Relaxed structures: I-42d AgAlTe2(101) on F-43m GaN(110)

2 cells of AgAlTe2(101) on 6 of GaN(110), with [010] along [1-10]; the film is strained by +0.3% and −0.8% in the plane and +0.2% along its normal. The learned potential PET-MAD placed the film on the substrate, for up to three pairs of terminations. DFT then relaxed up to 6 Å on each side of the interface, with the rest of the substrate held and the rest of the film rigid, and the same atoms of each slab alone.

The interface (16 Ag, 16 Al, 72 Ga, 72 N and 32 Te atoms), relaxed in r2SCAN+rVV10:
208
Lattice="6.359 0 0 0 13.4896 0 0 0 53.76" pbc="T T F"
N 0.003 3.362 6.696
N 3.182 3.362 6.696
N 0.003 7.858 6.696
N 3.182 7.858 6.696
N 0.003 12.355 6.696
N 3.182 12.355 6.696
Ga 1.592 2.466 6.924
Ga 4.771 2.466 6.924
Ga 1.592 6.962 6.924
Ga 4.771 6.962 6.924
Ga 1.592 11.459 6.924
Ga 4.771 11.459 6.924
Ga 0.002 0.015 8.254
Ga 3.182 0.015 8.254
N 1.591 1.116 8.294
N 4.771 1.116 8.294
Ga 0.002 4.512 8.254
Ga 3.182 4.512 8.254
N 1.591 5.612 8.294
N 4.771 5.612 8.294
Ga 0.002 9.008 8.254
Ga 3.182 9.008 8.254
N 1.591 10.109 8.294
N 4.771 10.109 8.294
Ga 1.591 2.258 9.906
Ga 4.77 2.258 9.906
N 0.001 3.382 9.879
N 3.18 3.382 9.879
Ga 1.591 6.754 9.906
Ga 4.77 6.754 9.906
N 0.001 7.878 9.879
N 3.18 7.878 9.879
Ga 1.591 11.251 9.906
Ga 4.77 11.251 9.906
N 0.001 12.375 9.879
N 3.18 12.375 9.879
Ga 0 0 11.472
Ga 3.179 0 11.472
N 1.59 1.124 11.472
N 4.769 1.124 11.472
Ga 0 4.497 11.472
Ga 3.179 4.497 11.472
N 1.59 5.621 11.472
N 4.769 5.621 11.472
Ga 0 8.993 11.472
Ga 3.179 8.993 11.472
N 1.59 10.117 11.472
N 4.769 10.117 11.472
Ga 1.59 2.248 13.061
Ga 4.769 2.248 13.061
N 0 3.372 13.061
N 3.179 3.372 13.061
Ga 1.59 6.745 13.061
Ga 4.769 6.745 13.061
N 0 7.869 13.061
N 3.179 7.869 13.061
Ga 1.59 11.241 13.061
Ga 4.769 11.241 13.061
N 0 12.365 13.061
N 3.179 12.365 13.061
Ga 0 0 14.651
Ga 3.179 0 14.651
N 1.59 1.124 14.651
N 4.769 1.124 14.651
Ga 0 4.497 14.651
Ga 3.179 4.497 14.651
N 1.59 5.621 14.651
N 4.769 5.621 14.651
Ga 0 8.993 14.651
Ga 3.179 8.993 14.651
N 1.59 10.117 14.651
N 4.769 10.117 14.651
Ga 1.59 2.248 16.241
Ga 4.769 2.248 16.241
N 0 3.372 16.241
N 3.179 3.372 16.241
Ga 1.59 6.745 16.241
Ga 4.769 6.745 16.241
N 0 7.869 16.241
N 3.179 7.869 16.241
Ga 1.59 11.241 16.241
Ga 4.769 11.241 16.241
N 0 12.365 16.241
N 3.179 12.365 16.241
Ga 0 0 17.831
Ga 3.179 0 17.831
N 1.59 1.124 17.831
N 4.769 1.124 17.831
Ga 0 4.497 17.831
Ga 3.179 4.497 17.831
N 1.59 5.621 17.831
N 4.769 5.621 17.831
Ga 0 8.993 17.831
Ga 3.179 8.993 17.831
N 1.59 10.117 17.831
N 4.769 10.117 17.831
Ga 1.587 2.259 19.397
Ga 4.769 2.261 19.399
N 0.001 3.39 19.41
N 3.175 3.387 19.408
Ga 1.59 6.749 19.443
Ga 4.768 6.753 19.419
N 0 7.871 19.439
N 3.178 7.873 19.435
Ga 1.592 11.22 19.421
Ga 4.766 11.213 19.438
N 3.182 12.337 19.413
N 6.356 12.33 19.395
Ga 6.357 -0.001 20.936
N 1.59 1.104 20.928
N 4.763 1.104 20.933
Ga 3.184 4.53 20.965
Ga 6.351 4.527 20.99
N 4.766 5.657 21.015
Ga 0.009 8.979 21.038
Ga 3.169 8.974 21.043
N 1.589 10.101 21.011
Ga 3.175 13.476 20.987
N 1.589 5.658 21.089
N 4.769 10.09 21.068
Ga 1.585 2.229 22.523
Ga 4.769 2.216 22.529
N 3.177 3.324 22.502
N 6.358 3.334 22.495
N 6.351 12.37 22.542
Ga 1.579 11.275 22.602
Ga 4.765 11.302 22.618
N 3.175 12.359 22.603
Ga 4.769 6.723 22.691
N 3.179 7.859 22.691
N 6.35 7.854 22.712
Ga 1.584 6.734 22.756
Ga 0 0.251 23.895
Ga 3.25 4.554 23.918
N 1.592 1.118 24.038
Ga 3.167 0.17 24.098
N 4.762 1.127 24.082
Ga 6.263 4.362 24.106
Ga 3.101 9.146 24.147
Ga 0.021 9.193 24.105
N 4.782 5.515 24.17
N 1.555 10.198 24.158
N 4.782 10.257 24.311
N 1.612 5.394 24.359
Al 4.581 10.843 26.114
Te 0.24 2.871 26.239
Al 1.516 5.231 26.259
Te 3.328 8.607 26.64
Te 3.33 13.19 26.819
Te 6.237 7.07 26.922
Al 4.555 2.079 27.627
Al 1.271 8.852 28.137
Te 3.104 4.237 28.197
Te 6.253 11.018 28.191
Ag 4.703 6.251 29.128
Ag 1.535 13.126 29.067
Te 5.978 1.554 29.822
Te 2.94 8.283 30.063
Ag 1.481 3.612 30.423
Ag 4.733 10.438 30.456
Te 6.149 5.688 31.384
Te 2.97 12.433 31.384
Al 4.578 0.925 31.974
Al 1.398 7.669 31.974
Te 3.108 2.977 32.675
Te 6.287 9.722 32.675
Al 4.575 5.029 33.38
Al 1.396 11.774 33.38
Te 6.153 0.269 33.97
Te 2.974 7.014 33.97
Ag 1.393 2.387 34.777
Ag 4.573 9.132 34.777
Te 6.03 4.444 35.486
Te 2.85 11.188 35.486
Ag 1.394 6.502 36.195
Ag 4.574 13.247 36.195
Te 2.97 1.874 37.002
Te 6.149 8.619 37.002
Al 4.578 3.855 37.592
Al 1.398 10.6 37.592
Te 3.108 5.908 38.293
Te 6.287 12.653 38.293
Al 1.396 1.215 38.998
Al 4.575 7.96 38.998
Te 6.153 3.2 39.588
Te 2.974 9.945 39.588
Ag 1.393 5.318 40.395
Ag 4.573 12.063 40.395
Te 2.85 0.629 41.103
Te 6.03 7.374 41.103
Ag 4.574 2.688 41.812
Ag 1.394 9.433 41.812
Te 2.976 4.8 42.639
Te 6.155 11.545 42.639
Al 1.402 0.037 43.206
Al 4.582 6.782 43.206
Te 6.327 2.139 43.899
Te 3.147 8.884 43.899
Al 1.476 4.157 44.72
Al 4.656 10.902 44.72
Te 6.312 6.308 45.131
Te 3.133 13.053 45.131
Ag 4.189 2.162 45.601
Ag 1.009 8.907 45.601
Ag 4.32 5.014 46.26
Ag 1.14 11.759 46.26
Te 2.337 3.517 47.072
Te 5.516 10.262 47.072

The strained slab of I-42d AgAlTe2(101) alone (16 Ag, 16 Al and 32 Te atoms), relaxed in r2SCAN+rVV10:
64
Lattice="6.359 0 0 0 13.4896 0 0 0 34.56" pbc="T T F"
Te 6.229 2.63 6.66
Te 3.05 9.376 6.66
Te 3.026 0.078 7.619
Te 6.205 6.824 7.619
Al 0.973 4.538 7.907
Al 4.153 11.283 7.907
Al 4.572 1.99 8.54
Al 1.393 8.735 8.54
Te 3.104 4.109 9.264
Te 6.283 10.854 9.264
Ag 4.716 6.322 9.915
Ag 1.537 13.066 9.915
Te 6.003 1.474 10.694
Te 2.823 8.219 10.693
Ag 1.373 3.548 11.372
Ag 4.553 10.293 11.372
Te 6.146 5.675 12.213
Te 2.967 12.42 12.213
Al 4.575 0.912 12.803
Al 1.395 7.657 12.803
Te 3.105 2.965 13.504
Te 6.284 9.709 13.504
Al 4.572 5.017 14.209
Al 1.393 11.761 14.209
Te 6.15 0.257 14.799
Te 2.971 7.001 14.799
Ag 1.39 2.375 15.606
Ag 4.57 9.119 15.606
Te 6.027 4.431 16.314
Te 2.847 11.176 16.314
Ag 1.391 6.489 17.023
Ag 4.571 13.234 17.023
Te 2.967 1.861 17.83
Te 6.146 8.606 17.83
Al 4.575 3.843 18.42
Al 1.395 10.588 18.42
Te 3.105 5.895 19.122
Te 6.284 12.64 19.122
Al 1.393 1.202 19.827
Al 4.572 7.947 19.827
Te 6.15 3.187 20.417
Te 2.971 9.932 20.417
Ag 1.39 5.305 21.224
Ag 4.57 12.05 21.224
Te 2.847 0.617 21.932
Te 6.027 7.362 21.932
Ag 4.571 2.675 22.641
Ag 1.391 9.42 22.641
Te 2.973 4.787 23.467
Te 6.152 11.532 23.467
Al 1.399 0.024 24.035
Al 4.578 6.769 24.035
Te 6.323 2.127 24.728
Te 3.144 8.871 24.728
Al 1.473 4.145 25.548
Al 4.652 10.89 25.548
Te 6.309 6.296 25.96
Te 3.13 13.04 25.96
Ag 4.186 2.149 26.429
Ag 1.006 8.894 26.429
Ag 4.317 5.002 27.088
Ag 1.137 11.746 27.088
Te 2.333 3.505 27.9
Te 5.513 10.249 27.9

The interface (16 Ag, 16 Al, 72 Ga, 72 N and 32 Te atoms), relaxed in r2SCAN+rVV10:
208
Lattice="6.359 0 0 0 13.4896 0 0 0 53.76" pbc="T T F"
N 0.003 3.362 6.716
N 3.182 3.362 6.716
N 0.003 7.858 6.716
N 3.182 7.858 6.716
N 0.003 12.355 6.716
N 3.182 12.355 6.716
Ga 1.592 2.466 6.944
Ga 4.771 2.466 6.944
Ga 1.592 6.962 6.944
Ga 4.771 6.962 6.944
Ga 1.592 11.459 6.944
Ga 4.771 11.459 6.944
Ga 0.002 0.015 8.273
Ga 3.182 0.015 8.273
N 1.591 1.116 8.313
N 4.771 1.116 8.313
Ga 0.002 4.512 8.273
Ga 3.182 4.512 8.273
N 1.591 5.612 8.313
N 4.771 5.612 8.313
Ga 0.002 9.008 8.273
Ga 3.182 9.008 8.273
N 1.591 10.109 8.313
N 4.771 10.109 8.313
Ga 1.591 2.258 9.925
Ga 4.77 2.258 9.925
N 0.001 3.382 9.898
N 3.18 3.382 9.898
Ga 1.591 6.754 9.925
Ga 4.77 6.754 9.925
N 0.001 7.878 9.898
N 3.18 7.878 9.898
Ga 1.591 11.251 9.925
Ga 4.77 11.251 9.925
N 0.001 12.375 9.898
N 3.18 12.375 9.898
Ga 0 0 11.491
Ga 3.179 0 11.491
N 1.59 1.124 11.491
N 4.769 1.124 11.491
Ga 0 4.497 11.491
Ga 3.179 4.497 11.491
N 1.59 5.621 11.491
N 4.769 5.621 11.491
Ga 0 8.993 11.491
Ga 3.179 8.993 11.491
N 1.59 10.117 11.491
N 4.769 10.117 11.491
Ga 1.59 2.248 13.081
Ga 4.769 2.248 13.081
N 0 3.372 13.081
N 3.179 3.372 13.081
Ga 1.59 6.745 13.081
Ga 4.769 6.745 13.081
N 0 7.869 13.081
N 3.179 7.869 13.081
Ga 1.59 11.241 13.081
Ga 4.769 11.241 13.081
N 0 12.365 13.081
N 3.179 12.365 13.081
Ga 0 0 14.671
Ga 3.179 0 14.671
N 1.59 1.124 14.671
N 4.769 1.124 14.671
Ga 0 4.497 14.671
Ga 3.179 4.497 14.671
N 1.59 5.621 14.671
N 4.769 5.621 14.671
Ga 0 8.993 14.671
Ga 3.179 8.993 14.671
N 1.59 10.117 14.671
N 4.769 10.117 14.671
Ga 1.59 2.248 16.26
Ga 4.769 2.248 16.26
N 0 3.372 16.26
N 3.179 3.372 16.26
Ga 1.59 6.745 16.26
Ga 4.769 6.745 16.26
N 0 7.869 16.26
N 3.179 7.869 16.26
Ga 1.59 11.241 16.26
Ga 4.769 11.241 16.26
N 0 12.365 16.26
N 3.179 12.365 16.26
Ga 0 0 17.85
Ga 3.179 0 17.85
N 1.59 1.124 17.85
N 4.769 1.124 17.85
Ga 0 4.497 17.85
Ga 3.179 4.497 17.85
N 1.59 5.621 17.85
N 4.769 5.621 17.85
Ga 0 8.993 17.85
Ga 3.179 8.993 17.85
N 1.59 10.117 17.85
N 4.769 10.117 17.85
Ga 1.592 2.261 19.438
Ga 4.766 2.261 19.445
Ga 4.774 6.725 19.441
N 3.179 7.837 19.42
N 0 7.851 19.439
Ga 1.59 11.248 19.416
Ga 4.768 11.244 19.426
N 3.18 12.374 19.432
N 6.358 12.369 19.425
N 0 3.38 19.452
N 3.179 3.385 19.451
Ga 1.585 6.723 19.454
Ga 3.178 0.041 20.995
Ga 6.358 0.031 20.981
N 1.584 1.157 21.029
Ga 0.001 4.486 21.05
N 4.773 5.609 21.04
Ga 3.181 8.979 20.97
Ga 6.354 8.976 21.025
N 1.59 10.087 20.959
N 4.765 10.096 20.977
N 4.774 1.159 21.052
Ga 3.179 4.486 21.066
N 1.585 5.614 21.07
Ga 1.6 11.246 22.506
N 0 12.311 22.521
N 3.175 12.354 22.538
Ga 4.77 6.755 22.629
N 3.177 7.85 22.59
Ga 4.753 11.241 22.566
Ga 1.603 2.237 22.698
Ga 4.768 2.244 22.715
N 0.006 3.368 22.714
N 3.183 3.357 22.674
Ga 1.584 6.767 22.677
N 6.354 7.884 22.662
Ga 0.039 0.066 23.948
Ga 3.212 9.188 23.948
Ga 3.148 0.049 24.053
Ga 0.016 4.719 24.098
N 1.6 10.133 24.052
N 4.732 10.194 24.139
N 4.787 0.948 24.205
N 1.584 1.024 24.201
N 4.74 5.615 24.193
Ga 6.303 9.178 24.171
Ga 3.158 4.526 24.255
N 1.618 5.666 24.283
Ag 2.053 11.27 25.815
Ag 4.863 7.032 25.879
Ag 2.087 6.643 26.342
Ag 5.25 1.168 26.436
Te 3.343 3.199 26.486
Te 0.235 8.953 26.816
Te 0.069 5.121 27.75
Te 3.489 12.16 27.795
Al 1.659 3.209 28.38
Al 4.758 9.869 28.371
Te 3.23 7.724 28.796
Te 0.157 1.088 28.858
Al 1.615 12.535 29.645
Al 4.795 5.766 29.669
Te 0.04 10.543 30.328
Te 3.234 3.781 30.382
Ag 4.788 1.644 31.072
Ag 1.609 8.389 31.072
Te 6.245 6.332 31.78
Te 3.065 13.077 31.78
Ag 1.609 4.274 32.489
Ag 4.789 11.019 32.489
Te 0.005 2.157 33.297
Te 3.185 8.902 33.297
Al 1.613 0.176 33.887
Al 4.793 6.921 33.887
Te 3.323 4.868 34.588
Te 0.143 11.613 34.588
Al 4.791 2.816 35.293
Al 1.611 9.561 35.293
Te 3.189 0.831 35.883
Te 0.009 7.576 35.883
Ag 1.609 5.458 36.69
Ag 4.788 12.203 36.69
Te 6.245 3.402 37.398
Te 3.065 10.147 37.398
Ag 1.609 1.343 38.107
Ag 4.789 8.088 38.107
Te 3.185 5.971 38.914
Te 0.005 12.716 38.914
Al 4.793 3.99 39.505
Al 1.613 10.735 39.505
Te 3.323 1.937 40.206
Te 0.143 8.682 40.206
Al 1.611 6.63 40.911
Al 4.791 13.375 40.911
Te 0.009 4.645 41.501
Te 3.189 11.39 41.501
Ag 1.587 2.511 42.337
Ag 4.766 9.256 42.337
Te 6.219 0.437 43.023
Te 3.039 7.182 43.023
Ag 4.935 5.281 43.798
Ag 1.755 12.026 43.798
Te 3.311 3.079 44.448
Te 0.132 9.824 44.448
Al 4.78 0.96 45.17
Al 1.6 7.705 45.17
Al 1.179 3.507 45.807
Al 4.359 10.252 45.807
Te 0.055 5.795 46.097
Te 3.234 12.539 46.097
Te 0.078 1.599 47.052
Te 3.258 8.344 47.052

The strained slab of I-42d AgAlTe2(101) alone (16 Ag, 16 Al and 32 Te atoms), relaxed in r2SCAN+rVV10:
64
Lattice="6.359 0 0 0 13.4896 0 0 0 34.56" pbc="T T F"
Te 2.542 2.426 6.662
Te 5.722 9.17 6.662
Ag 4.566 3.897 7.414
Ag 1.386 10.642 7.415
Ag 4.401 1.061 8.117
Ag 1.222 7.806 8.118
Te 0.15 5.208 8.598
Te 3.329 11.953 8.598
Al 1.685 3.071 9.009
Al 4.864 9.817 9.009
Te 0.168 1.061 9.83
Te 3.348 7.806 9.83
Al 4.783 5.703 10.524
Al 1.603 12.448 10.524
Te 3.182 3.714 11.095
Te 0.002 10.459 11.095
Ag 4.779 1.603 11.919
Ag 1.6 8.347 11.919
Te 6.236 6.291 12.627
Te 3.056 13.036 12.627
Ag 1.6 4.233 13.336
Ag 4.78 10.978 13.336
Te 6.356 2.116 14.143
Te 3.176 8.861 14.143
Al 1.605 0.135 14.734
Al 4.784 6.879 14.734
Te 3.314 4.827 15.435
Te 0.135 11.572 15.435
Al 4.782 2.775 16.14
Al 1.602 9.52 16.14
Te 3.18 0.79 16.73
Te 0 7.535 16.73
Ag 1.6 5.417 17.537
Ag 4.779 12.161 17.537
Te 6.236 3.361 18.245
Te 3.056 10.105 18.245
Ag 1.6 1.302 18.954
Ag 4.78 8.047 18.954
Te 3.176 5.93 19.761
Te 6.356 12.675 19.761
Al 4.784 3.949 20.351
Al 1.605 10.694 20.351
Te 3.314 1.896 21.053
Te 0.135 8.641 21.053
Al 1.602 6.589 21.758
Al 4.782 13.334 21.758
Te 0 4.604 22.348
Te 3.18 11.349 22.348
Ag 1.578 2.47 23.184
Ag 4.757 9.215 23.184
Te 6.21 0.396 23.87
Te 3.03 7.141 23.87
Ag 4.926 5.24 24.645
Ag 1.746 11.985 24.645
Te 3.303 3.038 25.295
Te 0.123 9.783 25.295
Al 4.771 0.919 26.017
Al 1.591 7.663 26.017
Al 1.17 3.466 26.654
Al 4.35 10.211 26.654
Te 0.046 5.753 26.944
Te 3.225 12.498 26.944
Te 0.07 1.558 27.899
Te 3.249 8.302 27.899
